Relaxed structures from a DFT study of NF3 adsorbed on TiN(111), with a full layer of NH in the places of the next N

They can include metastable forms and reference structures, such as a clean host or a free molecule. Learned potentials proposed many of the starting structures, and made any amorphous part.

A slab (F3H12N49O12Ti48), relaxed in r2SCAN+rVV10 with the first 48 atoms held:
124
Lattice="10.3475 0 0 -5.1737 8.9612 0 0 0 27" pbc="T T F"
O 1.725 0 5
O 6.898 0 5
O -0.862 1.494 5
O 4.311 1.494 5
O 1.725 2.987 5
O 6.898 2.987 5
O -0.862 4.481 5
O 4.311 4.481 5
O -3.449 5.974 5
O 1.725 5.974 5
O -0.862 7.468 5
O 4.311 7.468 5
Ti 3.449 0 5.95
Ti 8.623 0 5.95
Ti 0.862 1.494 5.95
Ti 6.036 1.494 5.95
Ti -1.725 2.987 5.95
Ti 3.449 2.987 5.95
Ti 0.862 4.481 5.95
Ti 6.036 4.481 5.95
Ti -1.725 5.974 5.95
Ti 3.449 5.974 5.95
Ti -4.311 7.468 5.95
Ti 0.862 7.468 5.95
N 0 0 7.17
N 5.174 0 7.17
N 2.587 1.494 7.17
N 7.761 1.494 7.17
N 0 2.987 7.17
N 5.174 2.987 7.17
N -2.587 4.481 7.17
N 2.587 4.481 7.17
N 0 5.974 7.17
N 5.174 5.974 7.17
N -2.587 7.468 7.17
N 2.587 7.468 7.17
Ti 1.725 0 8.389
Ti 6.898 0 8.389
Ti -0.862 1.494 8.389
Ti 4.311 1.494 8.389
Ti 1.725 2.987 8.389
Ti 6.898 2.987 8.389
Ti -0.862 4.481 8.389
Ti 4.311 4.481 8.389
Ti -3.449 5.974 8.389
Ti 1.725 5.974 8.389
Ti -0.862 7.468 8.389
Ti 4.311 7.468 8.389
N 3.449 0 9.611
N 8.623 0 9.611
N 0.862 1.494 9.611
N 6.036 1.494 9.611
N -1.724 2.987 9.611
N 3.449 2.987 9.611
N 0.863 4.481 9.611
N 6.036 4.481 9.611
N -1.724 5.974 9.611
N 3.449 5.975 9.611
N -4.311 7.468 9.611
N 0.862 7.468 9.611
Ti 0.001 0.001 10.836
Ti 5.175 0.001 10.835
Ti 2.587 1.494 10.836
Ti 7.761 1.494 10.835
Ti 0 2.989 10.835
Ti 5.175 2.988 10.835
Ti -2.586 4.481 10.835
Ti 2.587 4.482 10.835
Ti 0.001 5.975 10.835
Ti 5.174 5.975 10.835
Ti -2.586 7.469 10.836
Ti 2.587 7.468 10.835
N 1.725 0 12.053
N 6.898 0 12.052
N -0.862 1.494 12.051
N 4.312 1.494 12.051
N 1.724 2.988 12.051
N 6.899 2.987 12.052
N -0.862 4.481 12.052
N 4.312 4.481 12.052
N -3.449 5.974 12.051
N 1.725 5.975 12.052
N -0.862 7.468 12.051
N 4.312 7.468 12.051
Ti 3.451 0.004 13.286
Ti 8.623 0.004 13.282
Ti 0.865 1.497 13.286
Ti 6.037 1.498 13.285
Ti -1.723 2.99 13.285
Ti 3.452 2.992 13.282
Ti 0.865 4.484 13.285
Ti 6.039 4.485 13.285
Ti -1.722 5.976 13.282
Ti 3.451 5.979 13.285
Ti -4.309 7.472 13.286
Ti 0.864 7.471 13.285
N -0.001 0.001 14.353
N 5.173 0.001 14.358
N 2.588 1.496 14.352
N 7.761 1.494 14.356
N 0.001 2.987 14.358
N 5.174 2.988 14.356
N -2.586 4.482 14.356
N 2.588 4.481 14.356
N 0 5.975 14.356
N 5.175 5.976 14.358
N -2.586 7.467 14.353
N 2.587 7.469 14.356
H 2.59 1.499 15.366
H 7.756 1.484 15.37
H -0.006 2.979 15.372
H 5.168 2.979 15.37
H 2.583 4.472 15.37
H 7.756 4.472 15.37
H -0.006 5.965 15.37
H 5.168 5.965 15.372
H -2.584 7.444 15.366
H 2.582 7.46 15.37
H -0.005 8.952 15.372
H 5.152 8.952 15.366
F 1.109 1.074 17.43
F -4.075 7.891 17.431
F -2.213 8.954 17.431
N -3.451 8.96 18.048

A slab (F3H12N49O12Ti48), relaxed in r2SCAN+rVV10 with the first 48 atoms held:
124
Lattice="10.3475 0 0 -5.1737 8.9612 0 0 0 27" pbc="T T F"
O 1.725 0 5
O 6.898 0 5
O -0.862 1.494 5
O 4.311 1.494 5
O 1.725 2.987 5
O 6.898 2.987 5
O -0.862 4.481 5
O 4.311 4.481 5
O -3.449 5.974 5
O 1.725 5.974 5
O -0.862 7.468 5
O 4.311 7.468 5
Ti 3.449 0 5.95
Ti 8.623 0 5.95
Ti 0.862 1.494 5.95
Ti 6.036 1.494 5.95
Ti -1.725 2.987 5.95
Ti 3.449 2.987 5.95
Ti 0.862 4.481 5.95
Ti 6.036 4.481 5.95
Ti -1.725 5.974 5.95
Ti 3.449 5.974 5.95
Ti -4.311 7.468 5.95
Ti 0.862 7.468 5.95
N 0 0 7.17
N 5.174 0 7.17
N 2.587 1.494 7.17
N 7.761 1.494 7.17
N 0 2.987 7.17
N 5.174 2.987 7.17
N -2.587 4.481 7.17
N 2.587 4.481 7.17
N 0 5.974 7.17
N 5.174 5.974 7.17
N -2.587 7.468 7.17
N 2.587 7.468 7.17
Ti 1.725 0 8.389
Ti 6.898 0 8.389
Ti -0.862 1.494 8.389
Ti 4.311 1.494 8.389
Ti 1.725 2.987 8.389
Ti 6.898 2.987 8.389
Ti -0.862 4.481 8.389
Ti 4.311 4.481 8.389
Ti -3.449 5.974 8.389
Ti 1.725 5.974 8.389
Ti -0.862 7.468 8.389
Ti 4.311 7.468 8.389
N 3.449 0 9.611
N 8.623 0 9.61
N 0.863 1.494 9.611
N 6.036 1.494 9.611
N -1.725 2.987 9.61
N 3.449 2.987 9.611
N 0.862 4.481 9.61
N 6.036 4.481 9.61
N -1.724 5.975 9.611
N 3.449 5.975 9.61
N -4.311 7.468 9.611
N 0.862 7.468 9.611
Ti 0 0.001 10.835
Ti 5.174 0.001 10.837
Ti 2.587 1.494 10.836
Ti 7.762 1.494 10.835
Ti 0 2.989 10.834
Ti 5.174 2.988 10.836
Ti -2.587 4.481 10.835
Ti 2.587 4.482 10.834
Ti 0.001 5.974 10.835
Ti 5.174 5.974 10.835
Ti -2.586 7.469 10.837
Ti 2.588 7.469 10.835
N 1.724 2.988 12.05
N 1.726 0 12.053
N 6.899 0 12.051
N -0.863 1.494 12.051
N 4.311 1.493 12.053
N 6.899 2.988 12.051
N -0.862 4.481 12.051
N 4.312 4.481 12.051
N -3.449 5.974 12.051
N 1.725 5.974 12.051
N -0.863 7.469 12.053
N 4.311 7.468 12.051
Ti 3.451 0.005 13.296
Ti 8.623 0.003 13.286
Ti 0.862 1.496 13.28
Ti 6.038 1.499 13.284
Ti -1.723 2.99 13.283
Ti 3.453 2.992 13.281
Ti 0.865 4.482 13.286
Ti 6.039 4.486 13.286
Ti -1.721 5.977 13.282
Ti 3.452 5.977 13.284
Ti -4.311 7.472 13.283
Ti 0.864 7.47 13.282
N 0 0.001 14.355
N 5.176 0 14.356
N 2.586 1.497 14.353
N 7.761 1.494 14.356
N 0.001 2.987 14.356
N 5.174 2.989 14.355
N -2.586 4.482 14.356
N 2.588 4.48 14.356
N 0.001 5.974 14.355
N 5.175 5.976 14.356
N -2.587 7.467 14.356
N 2.587 7.468 14.356
H 2.55 1.535 15.365
H 7.756 1.486 15.371
H -0.008 2.976 15.37
H 5.167 2.975 15.37
H 2.584 4.473 15.371
H 7.758 4.469 15.37
H -0.006 5.966 15.369
H 5.167 5.967 15.371
H -2.607 7.429 15.368
H 2.583 7.456 15.37
H 0.025 8.945 15.369
H 5.172 8.952 15.37
F 2.17 0.036 17.428
F 3.986 1.175 17.444
N -1.635 8.83 17.526
F -1.482 8.569 18.875

A slab (F3H12N49O12Ti48), relaxed in r2SCAN+rVV10 with the first 48 atoms held:
124
Lattice="10.3475 0 0 -5.1737 8.9612 0 0 0 27" pbc="T T F"
O 1.725 0 5
O 6.898 0 5
O -0.862 1.494 5
O 4.311 1.494 5
O 1.725 2.987 5
O 6.898 2.987 5
O -0.862 4.481 5
O 4.311 4.481 5
O -3.449 5.974 5
O 1.725 5.974 5
O -0.862 7.468 5
O 4.311 7.468 5
Ti 3.449 0 5.95
Ti 8.623 0 5.95
Ti 0.862 1.494 5.95
Ti 6.036 1.494 5.95
Ti -1.725 2.987 5.95
Ti 3.449 2.987 5.95
Ti 0.862 4.481 5.95
Ti 6.036 4.481 5.95
Ti -1.725 5.974 5.95
Ti 3.449 5.974 5.95
Ti -4.311 7.468 5.95
Ti 0.862 7.468 5.95
N 0 0 7.17
N 5.174 0 7.17
N 2.587 1.494 7.17
N 7.761 1.494 7.17
N 0 2.987 7.17
N 5.174 2.987 7.17
N -2.587 4.481 7.17
N 2.587 4.481 7.17
N 0 5.974 7.17
N 5.174 5.974 7.17
N -2.587 7.468 7.17
N 2.587 7.468 7.17
Ti 1.725 0 8.389
Ti 6.898 0 8.389
Ti -0.862 1.494 8.389
Ti 4.311 1.494 8.389
Ti 1.725 2.987 8.389
Ti 6.898 2.987 8.389
Ti -0.862 4.481 8.389
Ti 4.311 4.481 8.389
Ti -3.449 5.974 8.389
Ti 1.725 5.974 8.389
Ti -0.862 7.468 8.389
Ti 4.311 7.468 8.389
N 3.438 0.001 9.598
N 8.624 0.001 9.615
N 0.851 1.49 9.611
N 6.045 1.494 9.613
N 3.45 2.988 9.608
N 8.621 2.98 9.613
N 0.868 4.494 9.597
N 6.044 4.468 9.601
N -1.723 5.975 9.609
N 3.45 5.981 9.612
N 0.87 7.476 9.611
N 6.031 7.472 9.612
Ti 5.137 0.008 10.801
Ti 2.565 1.486 10.814
Ti 0.017 3.028 10.802
Ti 5.181 2.98 10.829
Ti -2.582 4.472 10.83
Ti 2.583 4.494 10.83
Ti 5.196 5.939 10.799
Ti 0.02 5.991 10.816
Ti -2.595 7.48 10.832
Ti 7.786 1.46 10.886
Ti 2.615 7.508 10.886
Ti 5.132 8.958 10.882
N 1.72 0.003 12.046
N 6.848 0 12.015
N -0.836 1.537 12.017
N 4.316 1.489 12.038
N 1.723 2.987 12.038
N -0.859 4.474 12.041
N 4.315 4.487 12.038
N 1.728 5.982 12.045
N 6.894 5.976 12.041
N 4.329 7.442 12.032
N -0.859 7.471 12.039
N 6.908 2.974 12.057
Ti 0.834 1.499 13.234
Ti 3.475 6.009 13.246
Ti 0.878 7.504 13.239
Ti 5.997 7.468 13.246
Ti 3.441 0.011 13.295
Ti 6.122 1.459 13.321
Ti 8.622 2.901 13.326
Ti 3.46 2.989 13.267
Ti 0.867 4.499 13.297
Ti 6.046 4.471 13.289
Ti -1.725 5.974 13.272
N 2.591 1.501 14.332
N 0.014 2.995 14.348
N 5.161 2.987 14.321
N -2.577 4.494 14.326
N 2.591 4.481 14.329
N -0.002 5.978 14.332
N 5.18 5.964 14.34
N -2.585 7.465 14.33
N -0.008 8.957 14.345
N 7.722 1.567 14.444
N 0.115 0.009 14.506
N 2.527 7.377 14.502
Ti 8.6 0.048 15.017
H 2.597 1.56 15.346
H 5.112 2.964 15.335
H 2.651 4.437 15.341
H -2.595 4.514 15.34
H -0.065 6.011 15.344
H 2.246 6.878 15.347
H -2.589 7.399 15.343
H 0.688 0.001 15.351
H 5.169 0.009 15.361
H 0.04 2.982 15.363
H 5.182 5.939 15.355
H 7.258 2.276 16.192
F 8.58 0.074 16.804
F 6.428 3.769 17.05
F 5.812 1.66 17.229
N 6.972 2.461 17.186

A slab (F3H12N49O12Ti48), relaxed in rev-vdW-DF2 with the first 48 atoms held:
124
Lattice="10.362 0 0 -5.181 8.9737 0 0 0 27.0378" pbc="T T F"
O 1.727 0 5.007
O 6.908 0 5.007
O -0.863 1.496 5.007
O 4.317 1.496 5.007
O 1.727 2.991 5.007
O 6.908 2.991 5.007
O -0.863 4.487 5.007
O 4.317 4.487 5.007
O -3.454 5.982 5.007
O 1.727 5.982 5.007
O -0.863 7.479 5.007
O 4.317 7.479 5.007
Ti 3.454 0 5.958
Ti 8.635 0 5.958
Ti 0.863 1.496 5.958
Ti 6.045 1.496 5.958
Ti -1.727 2.991 5.958
Ti 3.454 2.991 5.958
Ti 0.863 4.487 5.958
Ti 6.045 4.487 5.958
Ti -1.727 5.982 5.958
Ti 3.454 5.982 5.958
Ti -4.317 7.479 5.958
Ti 0.863 7.479 5.958
N 0 0 7.18
N 5.181 0 7.18
N 2.591 1.496 7.18
N 7.772 1.496 7.18
N 0 2.991 7.18
N 5.181 2.991 7.18
N -2.591 4.487 7.18
N 2.591 4.487 7.18
N 0 5.982 7.18
N 5.181 5.982 7.18
N -2.591 7.479 7.18
N 2.591 7.479 7.18
Ti 1.727 0 8.401
Ti 6.908 0 8.401
Ti -0.863 1.496 8.401
Ti 4.317 1.496 8.401
Ti 1.727 2.991 8.401
Ti 6.908 2.991 8.401
Ti -0.863 4.487 8.401
Ti 4.317 4.487 8.401
Ti -3.454 5.982 8.401
Ti 1.727 5.982 8.401
Ti -0.863 7.479 8.401
Ti 4.317 7.479 8.401
N 3.454 0.001 9.624
N 8.635 0.001 9.624
N 0.864 1.496 9.624
N 6.044 1.496 9.624
N -1.727 2.992 9.624
N 3.454 2.992 9.624
N 0.864 4.487 9.624
N 6.045 4.487 9.624
N -1.727 5.983 9.624
N 3.454 5.983 9.624
N -4.317 7.479 9.624
N 0.864 7.479 9.624
Ti 0.001 0.002 10.852
Ti 5.182 0.002 10.851
Ti 2.591 1.497 10.852
Ti 7.772 1.497 10.851
Ti 0 2.993 10.851
Ti 5.182 2.993 10.851
Ti -2.589 4.488 10.851
Ti 2.591 4.489 10.851
Ti 0.001 5.984 10.851
Ti 5.182 5.984 10.851
Ti -2.59 7.479 10.852
Ti 2.591 7.48 10.851
N 1.727 0.001 12.069
N 6.908 0.001 12.068
N -0.863 1.497 12.068
N 4.318 1.496 12.068
N 1.727 2.992 12.068
N 6.908 2.992 12.069
N -0.863 4.487 12.068
N 4.318 4.488 12.068
N -3.454 5.983 12.068
N 1.727 5.983 12.069
N -0.863 7.479 12.068
N 4.318 7.479 12.068
Ti 3.455 0.003 13.301
Ti 8.635 0.003 13.299
Ti 0.865 1.498 13.301
Ti 6.045 1.499 13.301
Ti -1.725 2.993 13.301
Ti 3.457 2.996 13.299
Ti 0.866 4.489 13.301
Ti 6.047 4.491 13.301
Ti -1.724 5.984 13.299
Ti 3.456 5.987 13.301
Ti -4.316 7.482 13.301
Ti 0.864 7.481 13.301
N -0.001 0.001 14.379
N 5.18 0.001 14.384
N 2.592 1.498 14.379
N 7.772 1.496 14.383
N 0.001 2.991 14.384
N 5.181 2.993 14.383
N -2.59 4.488 14.383
N 2.591 4.488 14.383
N 0 5.983 14.383
N 5.182 5.984 14.384
N -2.589 7.478 14.379
N 2.591 7.479 14.383
H 2.593 1.5 15.402
H 7.767 1.488 15.407
H -0.003 2.983 15.408
H 5.176 2.986 15.407
H 2.588 4.48 15.407
H 7.769 4.48 15.407
H -0.004 5.975 15.407
H 5.178 5.978 15.408
H -2.588 7.46 15.402
H 2.586 7.472 15.407
H -0.005 8.967 15.408
H 5.164 8.967 15.402
F 1.107 1.092 17.626
F -4.085 7.892 17.638
F -2.196 8.97 17.619
N 1.734 0.005 18.252

A slab (F3H12N49O12Ti48), relaxed in vdW-DF2 with the first 48 atoms held:
124
Lattice="10.6041 0 0 -5.3021 9.1834 0 0 0 27.6696" pbc="T T F"
O 1.768 0 5.124
O 7.069 0 5.124
O -0.883 1.531 5.124
O 4.418 1.531 5.124
O 1.768 3.061 5.124
O 7.069 3.061 5.124
O -0.883 4.592 5.124
O 4.418 4.592 5.124
O -3.535 6.122 5.124
O 1.768 6.122 5.124
O -0.883 7.653 5.124
O 4.418 7.653 5.124
Ti 3.534 0 6.098
Ti 8.837 0 6.098
Ti 0.883 1.531 6.098
Ti 6.186 1.531 6.098
Ti -1.768 3.061 6.098
Ti 3.534 3.061 6.098
Ti 0.883 4.592 6.098
Ti 6.186 4.592 6.098
Ti -1.768 6.122 6.098
Ti 3.534 6.122 6.098
Ti -4.418 7.653 6.098
Ti 0.883 7.653 6.098
N 0 0 7.348
N 5.302 0 7.348
N 2.651 1.531 7.348
N 7.953 1.531 7.348
N 0 3.061 7.348
N 5.302 3.061 7.348
N -2.651 4.592 7.348
N 2.651 4.592 7.348
N 0 6.122 7.348
N 5.302 6.122 7.348
N -2.651 7.653 7.348
N 2.651 7.653 7.348
Ti 1.768 0 8.597
Ti 7.069 0 8.597
Ti -0.883 1.531 8.597
Ti 4.418 1.531 8.597
Ti 1.768 3.061 8.597
Ti 7.069 3.061 8.597
Ti -0.883 4.592 8.597
Ti 4.418 4.592 8.597
Ti -3.535 6.122 8.597
Ti 1.768 6.122 8.597
Ti -0.883 7.653 8.597
Ti 4.418 7.653 8.597
N 3.527 0.004 9.846
N 0.886 1.532 9.847
N 6.185 1.53 9.846
N -1.763 3.054 9.847
N 3.538 3.07 9.848
N 0.885 4.595 9.845
N 6.186 4.592 9.848
N -1.774 6.122 9.845
N 3.539 6.13 9.849
N -4.418 7.654 9.849
N 0.882 7.654 9.848
N 3.539 9.178 9.848
Ti 0.008 0.011 11.097
Ti 5.282 0.005 11.093
Ti 7.952 1.509 11.081
Ti 2.658 1.556 11.087
Ti 0.013 3.071 11.101
Ti 5.314 3.058 11.105
Ti 2.651 4.621 11.084
Ti 7.961 4.57 11.083
Ti -0.019 6.122 11.09
Ti 5.311 6.12 11.1
Ti -2.647 7.655 11.097
Ti 2.64 7.657 11.1
N 7.085 0.006 12.34
N 4.419 1.528 12.343
N 9.716 1.534 12.337
N 1.763 3.052 12.339
N 7.067 3.073 12.337
N -0.884 4.597 12.339
N 4.415 4.593 12.341
N -3.536 6.129 12.33
N 1.78 6.12 12.339
N -0.879 7.655 12.341
N 4.412 7.653 12.337
N -3.539 9.175 12.335
Ti 3.546 0.003 13.609
Ti 6.192 1.54 13.616
Ti -1.772 3.079 13.59
Ti 3.533 3.055 13.597
Ti 0.887 4.59 13.616
Ti -1.759 6.133 13.6
Ti 0.887 7.655 13.597
Ti 8.886 0.013 13.693
Ti 0.858 1.488 13.693
Ti 6.165 4.65 13.69
Ti 3.589 6.122 13.697
Ti 6.149 7.673 13.739
N -0.002 0.009 14.629
N 5.303 6.121 14.632
N 5.305 0.002 14.68
N 2.657 1.535 14.682
N 7.947 1.539 14.689
N 0.001 3.073 14.679
N 5.304 3.057 14.682
N -2.647 4.596 14.685
N 2.645 4.588 14.689
N 0.003 6.124 14.679
N -2.639 7.656 14.687
N 2.641 7.655 14.693
H 2.63 1.506 15.702
H 7.986 1.573 15.708
H -0.042 3.031 15.698
H 5.288 3.068 15.702
H -2.649 4.619 15.705
H 2.651 4.558 15.709
H -0.006 6.119 15.698
H -2.666 7.625 15.708
H 2.634 7.647 15.714
H 0.003 9.176 15.7
H 5.76 6.285 16.249
H 0.052 0.062 16.562
F 6.121 6.432 17.144
F -0.705 1.582 17.462
N 0.072 0.329 17.578
F 1.451 0.818 17.635

A slab (F3H12N49O12Ti48), relaxed in rev-vdW-DF2 with the first 48 atoms held:
124
Lattice="10.362 0 0 -5.181 8.9737 0 0 0 27.0378" pbc="T T F"
O 1.727 0 5.007
O 6.908 0 5.007
O -0.863 1.496 5.007
O 4.317 1.496 5.007
O 1.727 2.991 5.007
O 6.908 2.991 5.007
O -0.863 4.487 5.007
O 4.317 4.487 5.007
O -3.454 5.982 5.007
O 1.727 5.982 5.007
O -0.863 7.479 5.007
O 4.317 7.479 5.007
Ti 3.454 0 5.958
Ti 8.635 0 5.958
Ti 0.863 1.496 5.958
Ti 6.045 1.496 5.958
Ti -1.727 2.991 5.958
Ti 3.454 2.991 5.958
Ti 0.863 4.487 5.958
Ti 6.045 4.487 5.958
Ti -1.727 5.982 5.958
Ti 3.454 5.982 5.958
Ti -4.317 7.479 5.958
Ti 0.863 7.479 5.958
N 0 0 7.18
N 5.181 0 7.18
N 2.591 1.496 7.18
N 7.772 1.496 7.18
N 0 2.991 7.18
N 5.181 2.991 7.18
N -2.591 4.487 7.18
N 2.591 4.487 7.18
N 0 5.982 7.18
N 5.181 5.982 7.18
N -2.591 7.479 7.18
N 2.591 7.479 7.18
Ti 1.727 0 8.401
Ti 6.908 0 8.401
Ti -0.863 1.496 8.401
Ti 4.317 1.496 8.401
Ti 1.727 2.991 8.401
Ti 6.908 2.991 8.401
Ti -0.863 4.487 8.401
Ti 4.317 4.487 8.401
Ti -3.454 5.982 8.401
Ti 1.727 5.982 8.401
Ti -0.863 7.479 8.401
Ti 4.317 7.479 8.401
N 3.443 0.002 9.611
N 8.636 0.002 9.628
N 0.852 1.493 9.624
N 6.053 1.496 9.626
N 3.455 2.992 9.621
N 8.633 2.985 9.627
N 0.869 4.5 9.611
N 6.053 4.474 9.614
N -1.726 5.983 9.622
N 3.455 5.99 9.625
N 0.871 7.487 9.624
N 6.039 7.483 9.624
Ti 5.145 0.008 10.818
Ti 2.571 1.49 10.829
Ti 0.017 3.031 10.819
Ti 5.188 2.985 10.845
Ti -2.585 4.479 10.846
Ti 2.588 4.499 10.844
Ti 5.202 5.949 10.815
Ti 0.018 5.999 10.831
Ti -2.597 7.489 10.846
Ti 7.796 1.464 10.9
Ti 2.617 7.516 10.897
Ti 5.142 8.971 10.893
N 6.864 0.001 12.036
N -0.84 1.534 12.038
N 1.721 0.003 12.06
N 4.324 1.491 12.055
N 1.725 2.991 12.053
N 6.918 2.977 12.073
N -0.861 4.479 12.058
N 4.321 4.494 12.053
N 1.73 5.991 12.06
N 6.904 5.985 12.056
N -0.859 7.482 12.055
N 4.332 7.458 12.051
Ti 3.444 0.01 13.306
Ti 0.836 1.502 13.25
Ti 6.128 1.462 13.34
Ti 8.634 2.906 13.345
Ti 3.463 2.993 13.279
Ti 0.869 4.506 13.309
Ti 6.054 4.475 13.3
Ti -1.727 5.982 13.285
Ti 3.48 6.015 13.261
Ti 0.877 7.515 13.256
Ti 6.008 7.475 13.261
N 5.167 2.995 14.348
N -2.582 4.502 14.349
N 2.595 1.504 14.358
N 0.015 3.001 14.374
N 2.594 4.487 14.354
N -0.003 5.986 14.357
N 5.188 5.971 14.363
N -2.589 7.475 14.355
N -0.011 8.969 14.371
N 0.12 0.009 14.53
N 7.73 1.573 14.477
N 2.529 7.383 14.526
Ti 8.614 0.045 15.046
H 5.167 0.005 15.396
H 2.6 1.562 15.381
H 0.045 2.989 15.397
H 5.111 2.971 15.369
H 2.654 4.446 15.376
H -2.602 4.518 15.372
H -0.064 6.019 15.379
H 5.188 5.95 15.387
H 2.245 6.878 15.378
H -2.591 7.412 15.377
H -4.48 8.973 15.38
H 7.246 2.249 16.267
F 8.605 0.054 16.844
F 6.544 3.819 17.139
F 5.739 1.744 17.316
N 6.977 2.454 17.275

A slab (F3H12N49O12Ti48), relaxed in vdW-DF2 with the first 48 atoms held:
124
Lattice="10.6041 0 0 -5.3021 9.1834 0 0 0 27.6696" pbc="T T F"
O 1.768 0 5.124
O 7.069 0 5.124
O -0.883 1.531 5.124
O 4.418 1.531 5.124
O 1.768 3.061 5.124
O 7.069 3.061 5.124
O -0.883 4.592 5.124
O 4.418 4.592 5.124
O -3.535 6.122 5.124
O 1.768 6.122 5.124
O -0.883 7.653 5.124
O 4.418 7.653 5.124
Ti 3.534 0 6.098
Ti 8.837 0 6.098
Ti 0.883 1.531 6.098
Ti 6.186 1.531 6.098
Ti -1.768 3.061 6.098
Ti 3.534 3.061 6.098
Ti 0.883 4.592 6.098
Ti 6.186 4.592 6.098
Ti -1.768 6.122 6.098
Ti 3.534 6.122 6.098
Ti -4.418 7.653 6.098
Ti 0.883 7.653 6.098
N 0 0 7.348
N 5.302 0 7.348
N 2.651 1.531 7.348
N 7.953 1.531 7.348
N 0 3.061 7.348
N 5.302 3.061 7.348
N -2.651 4.592 7.348
N 2.651 4.592 7.348
N 0 6.122 7.348
N 5.302 6.122 7.348
N -2.651 7.653 7.348
N 2.651 7.653 7.348
Ti 1.768 0 8.597
Ti 7.069 0 8.597
Ti -0.883 1.531 8.597
Ti 4.418 1.531 8.597
Ti 1.768 3.061 8.597
Ti 7.069 3.061 8.597
Ti -0.883 4.592 8.597
Ti 4.418 4.592 8.597
Ti -3.535 6.122 8.597
Ti 1.768 6.122 8.597
Ti -0.883 7.653 8.597
Ti 4.418 7.653 8.597
N 3.522 0.002 9.834
N 0.871 1.528 9.847
N 6.193 1.53 9.849
N 3.535 3.062 9.846
N 0.889 4.606 9.833
N 6.196 4.576 9.838
N -1.766 6.123 9.847
N 3.537 6.128 9.848
N 0.891 7.663 9.846
N 6.18 7.656 9.848
N 8.837 0.001 9.852
N 8.835 3.055 9.85
Ti 5.254 0.011 11.068
Ti 2.62 1.52 11.077
Ti 5.31 3.05 11.099
Ti 0.02 3.114 11.069
Ti -2.641 4.58 11.101
Ti 2.646 4.608 11.098
Ti 0.027 6.145 11.079
Ti 5.33 6.076 11.063
Ti -2.662 7.668 11.101
Ti 7.983 1.489 11.169
Ti 2.687 7.702 11.165
Ti 5.248 9.177 11.161
N 1.761 0.002 12.34
N 7.006 0 12.304
N 4.416 1.523 12.328
N -0.85 1.586 12.305
N 1.766 3.061 12.33
N -0.875 4.589 12.332
N 4.423 4.596 12.332
N 1.771 6.131 12.34
N 7.065 6.122 12.335
N 4.441 7.617 12.322
N -0.881 7.656 12.332
N 7.08 3.044 12.356
Ti 3.526 0.012 13.635
Ti 0.849 1.531 13.552
Ti 3.545 3.061 13.594
Ti 0.885 4.61 13.636
Ti 6.199 4.575 13.63
Ti -1.768 6.12 13.602
Ti 3.563 6.162 13.568
Ti 0.905 7.692 13.558
Ti 6.141 7.651 13.568
Ti 6.292 1.486 13.661
Ti 8.834 2.952 13.667
N 2.657 1.536 14.67
N 0.013 3.068 14.687
N 5.29 3.059 14.658
N -2.64 4.601 14.662
N 2.653 4.588 14.665
N -0.002 6.123 14.67
N 5.311 6.107 14.676
N -2.646 7.65 14.666
N -0.009 9.18 14.685
N 7.931 1.573 14.79
N 0.101 0.006 14.861
N 2.6 7.573 14.859
Ti 8.818 0.041 15.422
H 0.677 -0.001 15.709
H 2.648 1.595 15.688
H 5.238 3.029 15.675
H 0.053 3.055 15.706
H -2.643 4.612 15.682
H 2.711 4.561 15.683
H 5.309 6.097 15.696
H -0.051 6.167 15.688
H 2.317 7.073 15.708
H -2.658 7.595 15.684
H -0.014 9.18 15.705
H 7.423 2.234 16.759
F 8.79 0.085 17.252
F 6.722 3.863 17.519
F 5.798 1.771 17.659
N 7.094 2.451 17.729
